Relaxed structures from a DFT study of an O vacancy holding one H in amorphous In-Ga-Zn oxide (In:Ga:Zn = 1:3:6)

They can include metastable forms and reference structures, such as a clean host or a free molecule. Learned potentials proposed many of the starting structures, and made any amorphous part.

A periodic cell (Ga21HIn7O83Zn42, charge +1), relaxed in HSE06:
154
Lattice="12.3624 0 0 0 12.3624 0 0 0 12.3624" pbc="T T T"
Zn 10.507 8.292 0.024
Zn 11.293 3.128 0.246
O 4.339 10.875 0.245
Ga 6.529 3.761 0.526
In 2.829 8.202 0.538
O 8.664 8.32 0.687
Ga 5.584 9.557 0.791
Zn 10.562 12.244 0.782
O 7.348 2.156 0.928
O 7.306 5.385 0.866
Ga 1.163 0.877 0.965
Zn 8.445 10.238 0.979
O 2.448 3.574 1.118
Zn 3.474 5.235 1.145
O 12.349 11.819 1.188
Zn 9.964 5.519 1.262
O 12.043 5.477 1.392
O 9.891 3.596 1.451
O 6.726 10.832 1.538
Zn 6.713 0.369 1.633
O 2.866 0.71 1.57
O 2.032 9.952 1.636
O 0.128 2.204 1.736
O 5.109 4.177 1.73
O 11.616 8.703 1.665
Ga 3.35 11.297 1.726
Ga 0.366 7.146 1.79
O 4.431 8.57 1.836
O 9.088 0.389 1.978
O 2.335 6.606 2.004
Ga 0.258 10.204 1.999
Ga 8.842 2.298 2.062
Zn 3.844 2.441 2.204
Zn 0.891 4.186 2.159
Ga 6.224 5.505 2.592
Zn 8.469 7.886 2.586
O 5.543 1.312 2.941
O 9.666 6.357 3.042
O 6.742 7.184 3.091
O 8.747 9.759 3.241
O 4.2 11.095 3.337
O 7.378 4.286 3.412
Ga 0.057 2.028 3.612
O 0.373 7.211 3.699
Zn 4.205 9.168 3.677
O 12.201 10.402 3.818
O 8.527 2.039 3.894
Zn 2.334 6.722 3.93
O 0.373 3.786 4.007
In 9.047 12.357 4.016
Zn 6.627 2.601 4.056
O 3.562 2.929 4.102
Ga 5.148 0.001 4.244
O 1.286 0.768 4.18
Ga 8.633 5.334 4.22
O 5.076 5.665 4.262
Zn 10.369 9.587 4.282
O 10.972 1.284 4.425
Zn 11.152 6.458 4.543
Zn 0.688 8.899 4.648
Zn 7.296 9.916 4.552
O 6.945 11.893 4.668
O 2.677 8.496 4.762
Ga 6.156 7.055 5.01
O 5.655 8.9 4.967
Zn 12.038 12.01 5.048
Ga 2.696 1.563 5.061
Ga 3.98 4.431 5.056
O 10.003 4.638 5.233
Zn 9.835 2.693 5.271
O 2.519 5.47 5.32
O 7.852 6.436 5.43
O 10.058 11.231 5.351
O 10.529 8.123 5.513
O 4.085 0.528 5.66
O 6.564 2.237 5.927
In 0.891 4.403 5.963
O 1.788 2.548 6.328
O 12.029 6.011 6.441
Zn 8.727 7.799 6.438
Zn 7.099 0.448 6.5
O 7.811 9.479 6.477
Ga 2.585 8.642 6.607
O 0.755 9.161 6.663
O 4.412 4.187 6.893
O 5.85 7.128 6.968
O 12.305 12.135 6.996
Zn 10.275 5.278 7.071
Zn 9.293 10.61 7.109
O 9.758 2.517 7.168
In 5.741 9.375 7.168
Ga 6.024 3.308 7.27
O 3.649 9.938 7.264
In 11.466 7.897 7.503
O 8.618 0.016 7.642
Zn 0.979 1.289 7.592
Zn 4.288 6.126 7.557
O 5.957 11.546 7.577
O 2.757 7.223 7.723
Zn 4.391 0.327 7.794
Zn 10.447 0.835 7.933
O 9.629 6.956 7.936
Ga 0.24 10.569 7.885
O 7.369 4.358 8
Zn 2.869 3.191 8.24
O 1.228 4.367 8.167
O 10.878 9.884 8.158
O 2.736 1.21 8.395
Ga 8.911 3.425 8.5
Zn 1.333 6.225 8.451
O 5.511 2.097 8.556
Zn 6.858 6.212 8.585
O 12.017 1.896 8.864
O 10.261 4.608 8.975
Zn 7.32 11.588 8.959
O 5.37 8.955 9.222
Zn 12.039 3.777 9.292
O 0.016 7.229 9.316
O 1.296 10.325 9.333
O 5.02 5.838 9.368
In 3.403 9.934 9.368
O 8.426 10.068 9.442
O 10.507 12.179 9.714
Zn 9.645 6.372 9.891
O 4.074 11.832 9.879
O 8.351 2.487 9.96
Ga 6.506 2.204 10.055
O 7.771 6.967 10.135
Ga 10.137 10.366 10.05
Zn 2.687 0.693 10.238
O 3.15 3.455 10.208
Zn 7.078 8.925 10.258
Zn 11.967 0.93 10.519
Zn 0.693 8.686 10.516
O 6.868 0.473 10.61
Ga 4.442 4.651 10.638
Zn 4.653 7.478 10.571
O 2.953 8.556 10.848
In 8.961 0.704 10.95
O 11.255 9.341 10.998
Zn 5.466 11.478 11.123
O 5.831 3.491 11.207
O 0.07 4.019 11.249
H 6.701 10.451 11.267
O 1.334 1.216 11.479
Zn 1.857 3.294 11.612
Zn 12.231 5.92 11.658
O 3.978 5.956 11.833
O 10.305 6.357 11.774
O 10.655 1.448 11.911
O 5.994 8.243 11.909
O 9.366 11.233 11.966
Zn 7.487 6.955 12.121
O 0.893 7.488 12.268
